Relaxed point defects in SrNi2Al3 (Cmcm)

Each is one defect in a periodic cell, named by the atoms that it adds and removes. Nearby atoms may have rearranged, and its site needn't be the most stable one. Unless it was free, the lattice is the bulk crystal's, which may come from another functional.

One Sr vacancy (Al24Ni16Sr7), relaxed in r2SCAN:
47
Lattice="0 7.7366 -5.1353 0 7.7366 5.1353 10.4351 0 0" pbc="T T T"
Al 2.188 5.979 -3.851
Al 8.247 5.979 -3.851
Al 5.218 8.267 -3.851
Ni 2.039 3.874 -2.565
Ni 8.396 3.874 -2.565
Ni 3.212 7.724 -2.557
Ni 7.223 7.724 -2.557
Sr 0 6.753 -1.494
Sr 5.218 2.687 -1.253
Al 0 3.39 -1.29
Al 3.082 5.614 -1.267
Al 7.353 5.614 -1.267
Al 5.218 7.222 -1.264
Al 2.116 9.482 -1.275
Al 8.319 9.482 -1.275
Sr 5.218 10.424 -1.315
Al 0 11.127 -1.278
Al 3.082 13.351 -1.301
Al 7.353 13.351 -1.301
Ni 2.038 3.876 -0.005
Ni 8.397 3.876 -0.005
Ni 3.16 7.741 0.006
Ni 7.275 7.741 0.006
Ni 2.039 11.611 -0.003
Ni 8.396 11.611 -0.003
Al 2.847 2.021 1.284
Al 7.588 2.021 1.284
Al 0 4.156 1.284
Sr 5.218 5.047 1.284
Al 2.042 6.005 1.284
Al 8.393 6.005 1.284
Al 5.218 8.252 1.284
Sr 0 8.919 1.284
Al 3.113 9.881 1.284
Al 7.322 9.881 1.284
Al 0 12.121 1.284
Sr 5.218 12.777 1.284
Ni 2.038 3.876 2.572
Ni 8.397 3.876 2.572
Ni 3.16 7.741 2.561
Ni 7.275 7.741 2.561
Al 5.218 7.222 3.832
Al 2.116 9.482 3.843
Al 8.319 9.482 3.843
Sr 0 6.753 4.062
Ni 3.212 7.724 5.125
Ni 7.223 7.724 5.125

One Ni vacancy (Al24Ni15Sr8), relaxed in r2SCAN:
47
Lattice="0 7.7366 -5.1353 0 7.7366 5.1353 10.4351 0 0" pbc="T T T"
Al 8.309 6.013 -3.849
Al 2.157 6.051 -3.83
Al 5.187 8.22 -3.825
Sr 10.392 8.914 -3.832
Ni 2.034 3.868 -2.568
Ni 8.408 3.868 -2.568
Ni 7.257 7.745 -2.553
Ni 3.188 7.747 -2.534
Sr 5.231 2.711 -1.29
Al 0.011 3.335 -1.287
Al 3.108 5.586 -1.273
Al 7.346 5.605 -1.284
Sr 0.026 6.558 -1.286
Al 5.215 7.214 -1.276
Al 2.112 9.493 -1.263
Al 8.314 9.485 -1.275
Sr 5.213 10.429 -1.279
Al 0.003 11.106 -1.275
Al 7.325 13.347 -1.289
Al 3.084 13.373 -1.331
Ni 7.184 0 0
Ni 2.062 3.791 0.002
Ni 8.404 3.855 -0.002
Ni 3.174 7.737 0
Ni 7.255 7.737 0
Ni 8.404 11.618 0.002
Ni 2.062 11.682 -0.002
Al 3.084 2.1 1.331
Al 7.325 2.126 1.289
Al 0.003 4.367 1.275
Sr 5.213 5.044 1.279
Al 2.112 5.98 1.263
Al 8.314 5.989 1.275
Al 5.215 8.259 1.276
Sr 0.026 8.915 1.286
Al 3.108 9.887 1.273
Al 7.346 9.868 1.284
Al 0.011 12.139 1.287
Sr 5.231 12.762 1.29
Ni 3.188 7.726 2.534
Ni 2.028 3.868 2.568
Ni 8.393 3.868 2.568
Ni 7.257 7.729 2.553
Sr 10.392 6.559 3.832
Al 5.187 7.253 3.825
Al 2.157 9.422 3.83
Al 8.309 9.46 3.849

One Al vacancy (Al23Ni16Sr8), relaxed in r2SCAN:
47
Lattice="0 7.7366 -5.1353 0 7.7366 5.1353 10.4351 0 0" pbc="T T T"
Al 2.108 6.007 -3.851
Al 8.307 6.001 -3.851
Al 5.208 8.234 -3.851
Sr 0.004 8.912 -3.851
Ni 8.398 3.876 -2.565
Ni 3.171 7.736 -2.563
Ni 7.249 7.74 -2.566
Ni 2.026 11.584 -2.556
Ni 8.413 11.593 -2.57
Sr 5.213 2.708 -1.268
Al 0.002 3.36 -1.29
Al 3.057 5.619 -1.284
Al 7.32 5.597 -1.277
Sr 0.003 6.553 -1.261
Al 5.211 7.227 -1.284
Al 2.12 9.465 -1.274
Al 8.311 9.476 -1.277
Sr 5.213 10.445 -1.3
Al 0.002 11.097 -1.277
Al 7.32 13.333 -1.291
Al 3.057 13.356 -1.283
Ni 7.249 0.004 -0.002
Ni 2.026 3.847 -0.012
Ni 8.413 3.857 0.002
Ni 7.259 7.736 -0.001
Ni 3.222 7.754 0.011
Ni 2.032 11.609 0.005
Ni 8.398 11.612 -0.003
Al 3.093 2.13 1.284
Al 7.337 2.135 1.284
Al 0.054 4.394 1.284
Sr 4.997 5.113 1.284
Al 8.265 5.963 1.284
Al 5.235 8.266 1.284
Sr 10.426 8.911 1.284
Al 3.078 9.864 1.284
Al 7.332 9.881 1.284
Al 10.431 12.117 1.284
Sr 5.205 12.769 1.284
Ni 7.259 7.736 2.568
Ni 3.222 7.754 2.556
Ni 2.032 11.609 2.562
Sr 0.003 6.553 3.829
Al 2.12 9.465 3.841
Al 8.311 9.476 3.845
Al 5.211 7.227 3.852
Ni 3.171 7.736 5.131
